Relaxed structures from a DFT study of interstitial F in Si (Fd-3m)

They can include metastable forms, forms that only their symmetry keeps from distorting, and reference structures, such as a clean host or a free molecule. Many lattices were held, and may come from another functional. Learned potentials proposed many of the starting structures, and made any amorphous part.

A supercell with the defect (1 F and 216 Si atoms, charge -1), relaxed in r2SCAN:
217
Lattice="16.3327 0 0 0 0 16.3327 0 -16.3327 0" pbc="T T T"
Si 0.699 -15.651 0.682
Si 6.125 -15.652 0.681
Si 11.58 -15.665 0.669
Si 3.405 -12.927 0.68
Si 8.847 -12.931 0.687
Si 14.292 -12.915 0.682
Si 0.683 -10.206 0.68
Si 6.124 -10.207 0.681
Si 11.568 -10.209 0.681
Si 3.403 -7.487 0.681
Si 8.844 -7.488 0.679
Si 14.292 -7.486 0.681
Si 0.678 -4.762 0.688
Si 6.123 -4.766 0.679
Si 11.569 -4.782 0.682
Si 3.402 -2.043 0.681
Si 8.833 -2.042 0.682
Si 14.275 -2.026 0.663
Si 4.764 -14.291 2.042
Si 10.216 -14.298 2.033
Si 15.649 -14.296 2.037
Si 2.041 -11.57 2.041
Si 7.485 -11.567 2.039
Si 12.93 -11.566 2.047
Si 4.764 -8.847 2.042
Si 10.208 -8.846 2.041
Si 15.653 -8.847 2.042
Si 2.042 -6.125 2.039
Si 7.487 -6.124 2.041
Si 12.932 -6.128 2.048
Si 4.764 -3.403 2.041
Si 10.213 -3.399 2.037
Si 15.641 -3.391 2.031
Si 2.046 -0.682 2.048
Si 7.483 -0.68 2.047
Si 12.931 -0.679 2.077
Si 3.405 -15.654 3.406
Si 14.293 -15.651 3.42
Si 8.848 -15.645 3.401
Si 0.677 -12.934 3.399
Si 6.125 -12.93 3.403
Si 11.562 -12.931 3.402
Si 3.402 -10.209 3.403
Si 8.847 -10.209 3.402
Si 14.29 -10.206 3.405
Si 0.68 -7.485 3.403
Si 6.125 -7.486 3.403
Si 11.57 -7.489 3.406
Si 3.402 -4.764 3.403
Si 8.85 -4.76 3.399
Si 14.298 -4.762 3.401
Si 0.678 -2.049 3.401
Si 6.123 -2.041 3.405
Si 11.568 -2.042 3.418
Si 2.041 -14.291 4.763
Si 7.485 -14.293 4.764
Si 12.929 -14.285 4.767
Si 4.764 -11.569 4.763
Si 10.21 -11.567 4.764
Si 15.653 -11.57 4.763
Si 2.042 -8.847 4.763
Si 7.487 -8.847 4.763
Si 12.931 -8.847 4.767
Si 4.764 -6.124 4.763
Si 10.209 -6.124 4.762
Si 15.65 -6.125 4.764
Si 2.043 -3.401 4.764
Si 7.487 -3.403 4.763
Si 12.931 -3.408 4.766
Si 4.765 -0.681 4.767
Si 10.202 -0.679 4.766
Si 15.659 -0.681 4.767
Si 0.683 -15.653 6.127
Si 6.124 -15.651 6.126
Si 11.568 -15.652 6.125
Si 3.402 -12.93 6.125
Si 8.847 -12.93 6.124
Si 14.29 -12.928 6.127
Si 0.68 -10.209 6.125
Si 6.125 -10.208 6.125
Si 11.568 -10.207 6.126
Si 3.402 -7.486 6.125
Si 8.847 -7.485 6.124
Si 14.292 -7.487 6.126
Si 0.68 -4.764 6.124
Si 6.125 -4.764 6.124
Si 11.57 -4.766 6.127
Si 3.404 -2.043 6.126
Si 8.844 -2.041 6.127
Si 14.291 -2.043 6.124
Si 4.764 -14.291 7.486
Si 10.208 -14.29 7.486
Si 15.653 -14.291 7.486
Si 2.041 -11.569 7.486
Si 7.486 -11.569 7.485
Si 12.93 -11.565 7.485
Si 4.764 -8.847 7.486
Si 10.208 -8.846 7.486
Si 15.653 -8.847 7.486
Si 2.041 -6.124 7.485
Si 7.487 -6.124 7.486
Si 12.931 -6.128 7.485
Si 4.764 -3.403 7.486
Si 10.208 -3.403 7.485
Si 15.653 -3.403 7.485
Si 2.046 -0.68 7.485
Si 7.483 -0.68 7.485
Si 12.93 -0.68 7.485
Si 3.403 -15.651 8.847
Si 8.844 -15.653 8.845
Si 14.291 -15.652 8.847
Si 0.68 -12.931 8.848
Si 6.125 -12.93 8.847
Si 11.57 -12.927 8.844
Si 3.402 -10.208 8.847
Si 8.846 -10.208 8.847
Si 14.292 -10.207 8.846
Si 0.68 -7.486 8.848
Si 6.125 -7.486 8.847
Si 11.568 -7.486 8.846
Si 3.402 -4.764 8.847
Si 8.847 -4.764 8.848
Si 14.29 -4.766 8.845
Si 0.684 -2.041 8.844
Si 6.124 -2.043 8.846
Si 11.568 -2.042 8.847
Si 2.041 -14.294 10.208
Si 7.487 -14.291 10.208
Si 12.931 -14.284 10.204
Si 4.763 -11.569 10.208
Si 10.208 -11.569 10.208
Si 15.65 -11.569 10.207
Si 2.041 -8.847 10.208
Si 7.486 -8.846 10.208
Si 12.93 -8.847 10.204
Si 4.764 -6.124 10.208
Si 10.21 -6.125 10.207
Si 15.652 -6.124 10.208
Si 2.041 -3.403 10.208
Si 7.486 -3.4 10.207
Si 12.929 -3.408 10.205
Si 4.764 -0.68 10.204
Si 10.202 -0.681 10.204
Si 15.659 -0.68 10.204
Si 6.122 -15.653 11.566
Si 11.567 -15.65 11.551
Si 0.677 -15.646 11.573
Si 3.401 -12.931 11.569
Si 8.85 -12.934 11.572
Si 14.298 -12.933 11.572
Si 0.68 -10.21 11.569
Si 6.125 -10.209 11.569
Si 11.57 -10.206 11.566
Si 3.402 -7.486 11.569
Si 8.847 -7.485 11.569
Si 14.29 -7.489 11.566
Si 0.677 -4.761 11.573
Si 6.125 -4.764 11.569
Si 11.562 -4.762 11.571
Si 3.405 -2.041 11.566
Si 8.848 -2.049 11.571
Si 14.292 -2.043 11.552
Si 4.764 -14.291 12.929
Si 10.212 -14.295 12.934
Si 15.638 -14.304 12.943
Si 2.041 -11.57 12.932
Si 7.487 -11.57 12.929
Si 12.931 -11.566 12.924
Si 4.763 -8.847 12.93
Si 10.208 -8.847 12.929
Si 15.652 -8.847 12.93
Si 2.041 -6.124 12.93
Si 7.485 -6.125 12.932
Si 12.929 -6.128 12.923
Si 4.764 -3.403 12.93
Si 10.218 -3.392 12.94
Si 15.648 -3.398 12.934
Si 2.045 -0.68 12.923
Si 7.483 -0.681 12.923
Si 12.929 -0.68 12.89
Si 3.402 -15.652 14.291
Si 8.83 -15.651 14.29
Si 14.271 -15.674 14.312
Si 0.677 -12.934 14.284
Si 6.122 -12.928 14.292
Si 11.568 -12.914 14.291
Si 3.402 -10.208 14.29
Si 8.844 -10.206 14.292
Si 14.291 -10.209 14.291
Si 0.683 -7.489 14.292
Si 6.123 -7.487 14.29
Si 11.568 -7.486 14.291
Si 3.405 -4.767 14.292
Si 8.849 -4.762 14.284
Si 14.293 -4.782 14.29
Si 0.699 -2.044 14.29
Si 6.125 -2.043 14.291
Si 11.585 -2.027 14.306
F 12.939 -0.682 15.646
Si 2.046 -14.284 15.651
Si 7.483 -14.284 15.653
Si 12.929 -14.255 15.653
Si 4.764 -11.565 15.652
Si 10.202 -11.565 15.652
Si 15.658 -11.566 15.651
Si 2.045 -8.847 15.652
Si 7.483 -8.846 15.652
Si 12.93 -8.847 15.652
Si 4.764 -6.128 15.652
Si 10.202 -6.128 15.651
Si 15.659 -6.128 15.653
Si 2.046 -3.41 15.653
Si 7.484 -3.408 15.651
Si 12.931 -3.441 15.651
Si 4.764 -0.681 15.652
Si 10.173 -0.679 15.651
Si 15.693 -0.681 15.653
